Relaxed point defects in In2SbP (I-42d)

Each is one defect in a periodic cell, named by the atoms that it adds and removes. Nearby atoms may have rearranged, and its site needn't be the most stable one. Unless it was free, the lattice is the bulk crystal's, which may come from another functional.

Si in place of one P atom (In64P31Sb32Si, charge -1), relaxed in r2SCAN:
128
Lattice="0 -12.4692 -12.381 -12.4692 0 -12.381 12.4692 0 -12.381" pbc="T T T"
In -1.556 -11.171 -32.493
Sb 3.126 -9.351 -30.933
P 0.004 -6.246 -30.948
In -4.857 -10.907 -29.405
In 1.306 -10.901 -29.415
In -1.352 -7.817 -29.406
Sb 3.108 -12.45 -27.867
P -6.227 -9.358 -27.857
P 6.234 -9.354 -27.852
P 0.001 -3.121 -27.855
P 0.01 -9.332 -27.83
In -7.792 -10.701 -26.31
In -1.567 -10.706 -26.326
In 4.667 -10.713 -26.314
In -4.669 -8.004 -26.31
In 1.562 -7.994 -26.295
In -1.568 -4.471 -26.31
P -9.351 -9.355 -24.76
P -3.114 -9.356 -24.76
P 3.122 -9.354 -24.756
Sb -0.003 -6.232 -24.762
P 3.118 -3.121 -24.76
Sb -0.001 -0.001 -24.759
In -10.704 -10.909 -23.201
In -4.468 -10.914 -23.215
In 1.765 -10.918 -23.218
In 7.99 -10.918 -23.228
In -8 -7.792 -23.215
In -1.768 -7.789 -23.215
In 4.468 -7.792 -23.21
In -4.469 -4.68 -23.215
In 1.758 -4.678 -23.213
In -1.767 -1.561 -23.202
P 9.329 -12.464 -21.689
Sb -6.234 -9.355 -21.667
Sb 0 -9.354 -21.668
Sb 6.237 -9.35 -21.667
Sb 12.447 -9.361 -21.662
P -9.354 -6.242 -21.663
P -3.114 -6.232 -21.666
P 3.118 -6.234 -21.667
P 9.352 -6.238 -21.665
Sb 0.018 -3.114 -21.666
Sb 6.232 -3.123 -21.668
In -7.803 -11.119 -20.118
In -1.556 -11.12 -20.118
In 4.686 -11.122 -20.118
In -10.912 -7.611 -20.118
In -4.678 -7.582 -20.124
In 1.551 -7.578 -20.118
In 7.792 -7.581 -20.107
In -7.791 -4.891 -20.121
In -1.557 -4.864 -20.12
In 4.677 -4.891 -20.108
In -4.667 -1.353 -20.12
In 1.553 -1.302 -20.117
Sb -3.119 -9.353 -18.573
Sb 3.117 -9.352 -18.578
Sb 9.355 -9.352 -18.603
P -6.234 -6.237 -18.572
P -0.003 -6.228 -18.568
P 6.235 -6.236 -18.566
Sb -3.126 -3.123 -18.555
Sb 3.113 -3.12 -18.606
P -6.226 0.001 -18.567
Si -0.001 -0.004 -18.56
P 6.226 -0.005 -18.567
In -4.891 -10.912 -17.025
In 1.352 -10.906 -17.024
In -7.579 -7.799 -17.031
In -1.35 -7.793 -17.025
In 4.89 -7.801 -17.022
In -11.119 -4.68 -17.023
In -4.89 -4.674 -17.032
In 1.353 -4.657 -17.027
In 7.581 -4.672 -17.021
In -7.578 -1.561 -17.025
In -1.305 -1.578 -17.035
In 4.857 -1.568 -17.026
P 0 -9.352 -15.474
Sb -9.348 -6.238 -15.478
Sb -3.121 -6.237 -15.478
Sb 3.118 -6.236 -15.486
Sb 9.352 -6.238 -15.485
P -6.233 -3.119 -15.472
P 6.228 -3.115 -15.477
Sb -3.106 -0.027 -15.488
P -0.007 -3.143 -15.448
In -1.562 -10.705 -13.926
In -4.671 -8.004 -13.93
In 1.568 -8.001 -13.929
In -7.798 -4.467 -13.932
In -1.562 -4.48 -13.915
In 4.67 -4.47 -13.931
In -10.909 -1.766 -13.925
In -4.666 -1.761 -13.933
In 1.568 -1.769 -13.942
In 7.792 -1.771 -13.929
P -3.117 -9.351 -12.378
Sb -6.236 -6.236 -12.384
Sb 0.002 -6.241 -12.38
Sb 6.234 -6.236 -12.387
P -3.12 -3.121 -12.375
P 3.116 -3.12 -12.377
P 9.35 -3.118 -12.38
Sb -6.228 -0.001 -12.391
Sb 0 -0.002 -12.39
Sb 6.228 -0.003 -12.39
In -1.757 -7.794 -10.829
In -4.468 -4.681 -10.829
In 1.769 -4.686 -10.832
In -7.99 -1.554 -10.847
In -1.764 -1.556 -10.836
In 4.469 -1.56 -10.834
Sb 0.001 -3.121 -9.286
Sb 6.233 -3.12 -9.285
P -9.329 -0.007 -9.309
P -3.118 -0.003 -9.283
P 3.12 -0.001 -9.283
In -1.55 -4.895 -7.735
In -4.687 -1.35 -7.738
In 1.557 -1.352 -7.738
Sb -3.119 -3.12 -6.198
Sb 3.118 -3.119 -6.191
P 0 -0.003 -6.186
In -1.353 -1.567 -4.643
Sb -3.119 -0.003 -3.098
Sb 3.118 -0.001 -3.098

Si in place of one P atom (In64P31Sb32Si, charge +1), relaxed in r2SCAN:
128
Lattice="0 -12.4692 -12.381 -12.4692 0 -12.381 12.4692 0 -12.381" pbc="T T T"
In -1.567 -11.164 -32.497
Sb 3.112 -9.371 -30.939
P 0.004 -6.247 -30.944
In -4.864 -10.911 -29.401
In 1.317 -10.927 -29.359
In -1.35 -7.817 -29.398
P -6.226 -9.36 -27.855
P 6.232 -9.357 -27.859
Sb -3.117 -6.243 -27.862
Sb 3.116 -6.24 -27.857
P -0.002 -3.122 -27.856
Sb 3.122 -12.468 -27.846
P 0.004 -9.342 -27.825
In -7.793 -10.705 -26.308
In -1.566 -10.708 -26.294
In 4.679 -10.701 -26.292
In -4.671 -8.006 -26.302
In 1.562 -7.993 -26.278
In -1.566 -4.472 -26.308
P 3.119 -9.355 -24.751
Sb -0.009 -6.233 -24.757
Sb 6.233 -6.238 -24.759
P -3.12 -9.354 -24.748
In -10.703 -10.907 -23.211
In -4.471 -10.919 -23.203
In 1.766 -10.916 -23.2
In 7.984 -10.908 -23.223
In -8.001 -7.796 -23.209
In -1.768 -7.791 -23.201
In 4.469 -7.794 -23.193
In -4.472 -4.681 -23.21
In 1.766 -4.68 -23.21
In -1.774 -1.567 -23.21
P 9.326 -12.466 -21.699
Sb -6.236 -9.354 -21.665
Sb -0.003 -9.357 -21.662
Sb 6.233 -9.354 -21.661
Sb 12.454 -9.355 -21.676
P -9.35 -6.248 -21.656
P -3.122 -6.233 -21.661
P 3.111 -6.237 -21.664
P 9.353 -6.241 -21.66
Sb -6.234 -3.126 -21.662
Sb 0.009 -3.125 -21.68
Sb 6.227 -3.127 -21.661
In -7.802 -11.13 -20.116
In -1.559 -11.123 -20.11
In 4.679 -11.124 -20.108
In -10.915 -7.608 -20.108
In -4.675 -7.591 -20.113
In 1.55 -7.583 -20.109
In 7.79 -7.582 -20.096
In -7.797 -4.887 -20.11
In -1.556 -4.874 -20.113
In 4.675 -4.899 -20.096
In -4.67 -1.348 -20.112
In 1.563 -1.316 -20.127
Sb -3.121 -9.357 -18.569
Sb 3.114 -9.354 -18.572
Sb 9.356 -9.356 -18.598
P -6.234 -6.239 -18.574
P -0.007 -6.234 -18.566
P 6.233 -6.24 -18.561
Sb -9.354 -3.122 -18.567
Sb -3.11 -3.111 -18.56
Sb 3.107 -3.123 -18.605
Sb 9.349 -3.122 -18.571
P -6.23 -0.004 -18.566
Si 0 -0.007 -18.593
P 6.225 -0.007 -18.569
In -4.888 -10.918 -17.021
In 1.349 -10.911 -17.018
In -7.583 -7.793 -17.009
In -1.352 -7.799 -17.019
In 4.888 -7.805 -17.013
In -11.121 -4.68 -17.016
In -4.885 -4.682 -17.01
In 1.349 -4.665 -17.022
In 7.58 -4.676 -17.013
In -7.585 -1.561 -17.018
In -1.31 -1.558 -16.98
In 4.86 -1.571 -17.025
P -0.003 -9.356 -15.476
Sb -3.119 -6.239 -15.476
Sb 3.114 -6.238 -15.484
P -6.233 -3.122 -15.477
P 6.222 -3.12 -15.477
Sb -3.119 -0.019 -15.469
Sb 9.349 -0.005 -15.478
P -0.003 -3.144 -15.443
In -1.563 -10.707 -13.924
In -4.681 -8.004 -13.919
In 1.56 -8.004 -13.928
In -7.79 -4.473 -13.921
In -1.565 -4.487 -13.896
In 4.668 -4.474 -13.923
In -10.913 -1.769 -13.923
In -4.678 -1.777 -13.91
In 1.566 -1.776 -13.91
In 7.785 -1.771 -13.93
P -3.122 -9.351 -12.386
P 3.12 -9.351 -12.385
Sb 0.005 -6.246 -12.373
Sb 6.232 -6.24 -12.383
P -9.353 -3.127 -12.389
P -3.121 -3.125 -12.368
P 3.12 -3.13 -12.364
P 9.343 -3.125 -12.387
Sb -6.23 -0.002 -12.388
Sb -0.001 -0.006 -12.373
Sb 6.225 -0.007 -12.386
Sb 12.464 -0.004 -12.383
In -1.77 -7.797 -10.825
In -4.472 -4.683 -10.809
In 1.767 -4.69 -10.816
In -7.989 -1.569 -10.845
In -1.767 -1.564 -10.818
In 4.469 -1.562 -10.82
Sb 0.002 -3.125 -9.279
P -9.33 -0.009 -9.322
P -3.119 -0.006 -9.278
P 3.117 -0.005 -9.278
In -1.553 -4.895 -7.723
In -4.684 -1.356 -7.73
In 1.556 -1.355 -7.728
P -0.002 -0.005 -6.185
In -1.353 -1.565 -4.637
Sb 3.115 -0.004 -3.097

Si in place of one P atom (In64P31Sb32Si, atomic moments summing to 0.5 μB), relaxed in r2SCAN:
128
Lattice="0 -12.4692 -12.381 -12.4692 0 -12.381 12.4692 0 -12.381" pbc="T T T"
In -1.566 -11.163 -32.494
P -6.229 -12.468 -30.946
Sb 3.114 -9.36 -30.938
P 0.001 -6.245 -30.945
In -4.863 -10.905 -29.404
In 1.312 -10.915 -29.375
In -1.354 -7.815 -29.403
Sb 3.116 -12.463 -27.853
P -6.228 -9.357 -27.855
P 6.231 -9.355 -27.856
Sb 3.115 -6.239 -27.858
P -0.002 -3.12 -27.853
P 0.003 -9.335 -27.826
In -7.794 -10.701 -26.31
In -1.569 -10.703 -26.307
In 4.67 -10.705 -26.301
In -4.672 -8.004 -26.306
In 1.56 -7.992 -26.285
In -1.569 -4.47 -26.308
P -3.12 -9.352 -24.751
P 3.118 -9.352 -24.751
Sb -0.007 -6.23 -24.758
Sb 6.232 -6.235 -24.761
P 3.116 -3.123 -24.763
In -10.704 -10.908 -23.204
In -4.471 -10.916 -23.208
In 1.764 -10.916 -23.208
In 7.985 -10.911 -23.225
In -8.002 -7.793 -23.211
In -1.769 -7.788 -23.207
In 4.467 -7.79 -23.2
In -4.471 -4.679 -23.212
In 1.76 -4.676 -23.208
In -1.772 -1.561 -23.203
P 9.326 -12.462 -21.692
Sb -6.238 -9.354 -21.665
Sb -0.003 -9.353 -21.665
Sb 6.234 -9.35 -21.663
Sb 12.45 -9.356 -21.668
P -9.354 -6.244 -21.658
P -3.119 -6.23 -21.661
P 3.113 -6.233 -21.664
P 9.351 -6.239 -21.661
Sb -6.236 -3.12 -21.663
Sb 0.012 -3.117 -21.669
Sb 6.228 -3.124 -21.663
In -7.803 -11.124 -20.115
In -1.558 -11.121 -20.115
In 4.682 -11.121 -20.113
In -10.918 -7.607 -20.113
In -4.677 -7.587 -20.118
In 1.551 -7.58 -20.114
In 7.788 -7.579 -20.101
In -7.796 -4.886 -20.116
In -1.556 -4.869 -20.114
In 4.676 -4.893 -20.101
In -4.671 -1.347 -20.115
In 1.56 -1.308 -20.119
Sb -3.121 -9.355 -18.571
Sb 3.116 -9.351 -18.574
Sb 9.352 -9.351 -18.601
P -6.236 -6.237 -18.573
P -0.005 -6.23 -18.566
P 6.232 -6.236 -18.562
Sb -3.119 -3.113 -18.559
Sb 3.111 -3.121 -18.603
Sb 9.348 -3.121 -18.574
Si -0.002 -0.002 -18.577
P 6.224 -0.006 -18.567
In -4.89 -10.915 -17.023
In 1.35 -10.907 -17.021
In -7.583 -7.795 -17.018
In -1.351 -7.796 -17.022
In 4.888 -7.801 -17.018
In -11.122 -4.677 -17.02
In -4.889 -4.677 -17.018
In 1.351 -4.659 -17.025
In 7.578 -4.673 -17.017
In -7.583 -1.559 -17.023
In -1.312 -1.564 -16.999
In 4.859 -1.571 -17.025
P -0.003 -9.353 -15.473
Sb -3.12 -6.237 -15.477
Sb 3.115 -6.235 -15.484
Sb 9.351 -6.24 -15.482
P -6.235 -3.119 -15.474
P 6.225 -3.117 -15.475
Sb -3.116 -0.018 -15.476
Sb 9.348 -0.004 -15.478
P -0.005 -3.142 -15.446
In -1.564 -10.706 -13.924
In -4.678 -8.003 -13.924
In 1.564 -8.002 -13.929
In -7.796 -4.469 -13.925
In -1.565 -4.482 -13.906
In 4.668 -4.47 -13.927
In -10.911 -1.766 -13.924
In -4.674 -1.768 -13.92
In 1.565 -1.774 -13.924
In 7.789 -1.77 -13.929
P 3.118 -9.352 -12.381
P -3.121 -9.35 -12.381
Sb 0.003 -6.242 -12.376
Sb 6.232 -6.237 -12.384
P -3.122 -3.122 -12.37
P 3.117 -3.124 -12.369
P 9.346 -3.119 -12.38
Sb -6.23 0.001 -12.388
Sb -0.001 -0.003 -12.384
Sb 6.225 -0.004 -12.388
Sb 12.466 -0.001 -12.378
In -1.766 -7.794 -10.826
In -4.471 -4.681 -10.818
In 1.766 -4.687 -10.825
In -7.99 -1.56 -10.845
In -1.766 -1.558 -10.827
In 4.468 -1.558 -10.828
Sb 0 -3.122 -9.283
P -9.331 -0.008 -9.312
P -3.12 -0.004 -9.28
P 3.117 -0.002 -9.28
In -1.554 -4.893 -7.73
In -4.687 -1.352 -7.733
In 1.555 -1.352 -7.734
Sb 3.115 -3.119 -6.189
P -0.002 -0.002 -6.185
In -1.354 -1.566 -4.64
Sb 3.116 -0.001 -3.097
